Relaxed structures: Mo12PtSi3

One point defect at a time was put into Mo12PtSi3: Mo vacancy (site 4 of 5); Mo vacancy (site 5 of 5). The perfect cell has 32 atoms. Its lattice was held, and the atoms relaxed.

Mo12PtSi3 (Pmmm), relaxed in r2SCAN:
{"group": "Pmmm", "cell": {"a": 4.911, "b": 4.916, "c": 9.832}, "sites": [["Mo", "2m", 0, 0.2434, 0], ["Mo", "2n", 0, 0.2507, 0.5], ["Mo", "2s", 0.5, 0, 0.129], ["Mo", "2s", 0.5, 0, 0.376], ["Mo", "4x", 0.2457, 0.5, 0.2537], ["Pt", "1f", 0.5, 0.5, 0], ["Si", "1h", 0.5, 0.5, 0.5], ["Si", "2q", 0, 0, 0.2505]]}

Mo12PtSi3 (Pmmm), relaxed in PBEsol:
{"group": "Pmmm", "cell": {"a": 4.886, "b": 4.891, "c": 9.784}, "sites": [["Mo", "2m", 0, 0.244, 0], ["Mo", "2n", 0, 0.2506, 0.5], ["Mo", "2s", 0.5, 0, 0.1288], ["Mo", "2s", 0.5, 0, 0.376], ["Mo", "4x", 0.2462, 0.5, 0.2535], ["Pt", "1f", 0.5, 0.5, 0], ["Si", "1h", 0.5, 0.5, 0.5], ["Si", "2q", 0, 0, 0.2506]]}

A neutral Mo vacancy (site 4 of 5) in Mo12PtSi3 (Pmmm), 32-atom cell, relaxed in r2SCAN:
{"group": "Fmm2", "cell": {"a": 9.822, "b": 9.832, "c": 19.665}, "sites": [["Mo", "4a", 0, 0, 0.1778], ["Mo", "4a", 0, 0, 0.3113], ["Mo", "4a", 0, 0, 0.4376], ["Mo", "4a", 0, 0, 0.5617], ["Mo", "4a", 0, 0, 0.6855], ["Mo", "4a", 0, 0, 0.8208], ["Mo", "4a", 0, 0, 0.9477], ["Mo", "16e", 0.1265, 0.2491, 0.6235], ["Mo", "16e", 0.1267, 0.2484, 0.3773], ["Mo", "16e", 0.2493, 0.1244, 0.4988], ["Mo", "16e", 0.2498, 0.1219, 0.2494], ["Pt", "8c", 0, 0.2493, 0.7503], ["Si", "8c", 0, 0.2476, 0.0016], ["Si", "8d", 0.2472, 0, 0.1232], ["Si", "8d", 0.2494, 0, 0.8747]]}

A neutral Mo vacancy (site 4 of 5) in Mo12PtSi3 (Pmmm), 32-atom cell, relaxed in PBEsol:
{"group": "Fmm2", "cell": {"a": 9.772, "b": 9.782, "c": 19.567}, "sites": [["Mo", "4a", 0, 0, 0.1778], ["Mo", "4a", 0, 0, 0.3113], ["Mo", "4a", 0, 0, 0.4377], ["Mo", "4a", 0, 0, 0.5617], ["Mo", "4a", 0, 0, 0.6857], ["Mo", "4a", 0, 0, 0.8205], ["Mo", "4a", 0, 0, 0.9481], ["Mo", "16e", 0.1265, 0.2489, 0.6236], ["Mo", "16e", 0.1265, 0.2485, 0.3772], ["Mo", "16e", 0.2493, 0.1246, 0.4989], ["Mo", "16e", 0.2498, 0.122, 0.2494], ["Pt", "8c", 0, 0.2495, 0.7502], ["Si", "8c", 0, 0.2468, 0.0018], ["Si", "8d", 0.2464, 0, 0.1229], ["Si", "8d", 0.2491, 0, 0.8748]]}

A neutral Mo vacancy (site 5 of 5) in Mo12PtSi3 (Pmmm), 32-atom cell, relaxed in r2SCAN:
31
Lattice="-4.9108 4.9162 0 -4.9108 -4.9162 0 4.9108 0 9.8324" pbc="T T T"
Mo -4.907 -3.719 0.012
Pt -7.339 -2.458 0.015
Pt -2.499 -2.458 0.032
Mo -4.907 -1.197 0.012
Mo -4.9 1.203 0.011
Mo -4.9 3.713 0.011
Mo -7.332 -0.01 1.269
Mo -2.421 0.01 1.269
Mo -5.954 -2.458 2.508
Mo -1.324 -2.458 2.517
Si -4.876 -0.01 2.461
Si 0.035 0.01 2.461
Mo -3.712 2.458 2.465
Mo -7.344 0 3.688
Mo -2.433 0 3.688
Si -2.512 -2.458 4.892
Mo -4.939 -1.237 4.915
Mo -0.016 -1.229 4.908
Mo -4.927 1.229 4.908
Mo -0.028 1.237 4.915
Si -2.476 2.458 4.868
Mo -2.462 0.005 6.144
Mo 2.449 -0.005 6.144
Mo -1.217 -2.458 7.312
Mo 1.2 -2.458 7.321
Si -4.914 0 7.369
Si -0.003 0 7.369
Mo -1.233 2.458 7.364
Mo 1.198 2.458 7.353
Mo -2.456 -0.001 8.565
Mo 2.455 0.001 8.565

A neutral Mo vacancy (site 5 of 5) in Mo12PtSi3 (Pmmm), 32-atom cell, relaxed in PBEsol:
31
Lattice="-4.8859 4.891 0 -4.8859 -4.891 0 4.8859 0 9.7837" pbc="T T T"
Mo -4.883 -3.698 0.011
Pt -7.303 -2.445 0.016
Pt -2.485 -2.445 0.03
Mo -4.883 -1.193 0.011
Mo -4.877 1.199 0.013
Mo -4.877 3.692 0.013
Mo -7.294 -0.011 1.261
Mo -2.408 0.011 1.261
Si -4.848 -0.014 2.449
Si 0.038 0.014 2.449
Mo -5.925 -2.445 2.49
Mo -1.32 -2.445 2.499
Mo -3.689 2.445 2.452
Mo -7.306 -0.001 3.671
Mo -2.42 0.001 3.671
Si -2.461 2.445 4.845
Si -2.5 -2.445 4.861
Mo -4.912 -1.23 4.893
Mo -0.016 -1.223 4.883
Mo -4.902 1.223 4.883
Mo -0.026 1.23 4.893
Mo -2.45 0.005 6.112
Mo 2.436 -0.005 6.112
Mo -1.215 -2.445 7.278
Mo 1.195 -2.445 7.287
Si -4.89 0 7.332
Si -0.004 0 7.332
Mo -1.23 2.445 7.332
Mo 1.193 2.445 7.318
Mo -2.444 -0.001 8.526
Mo 2.442 0.001 8.526
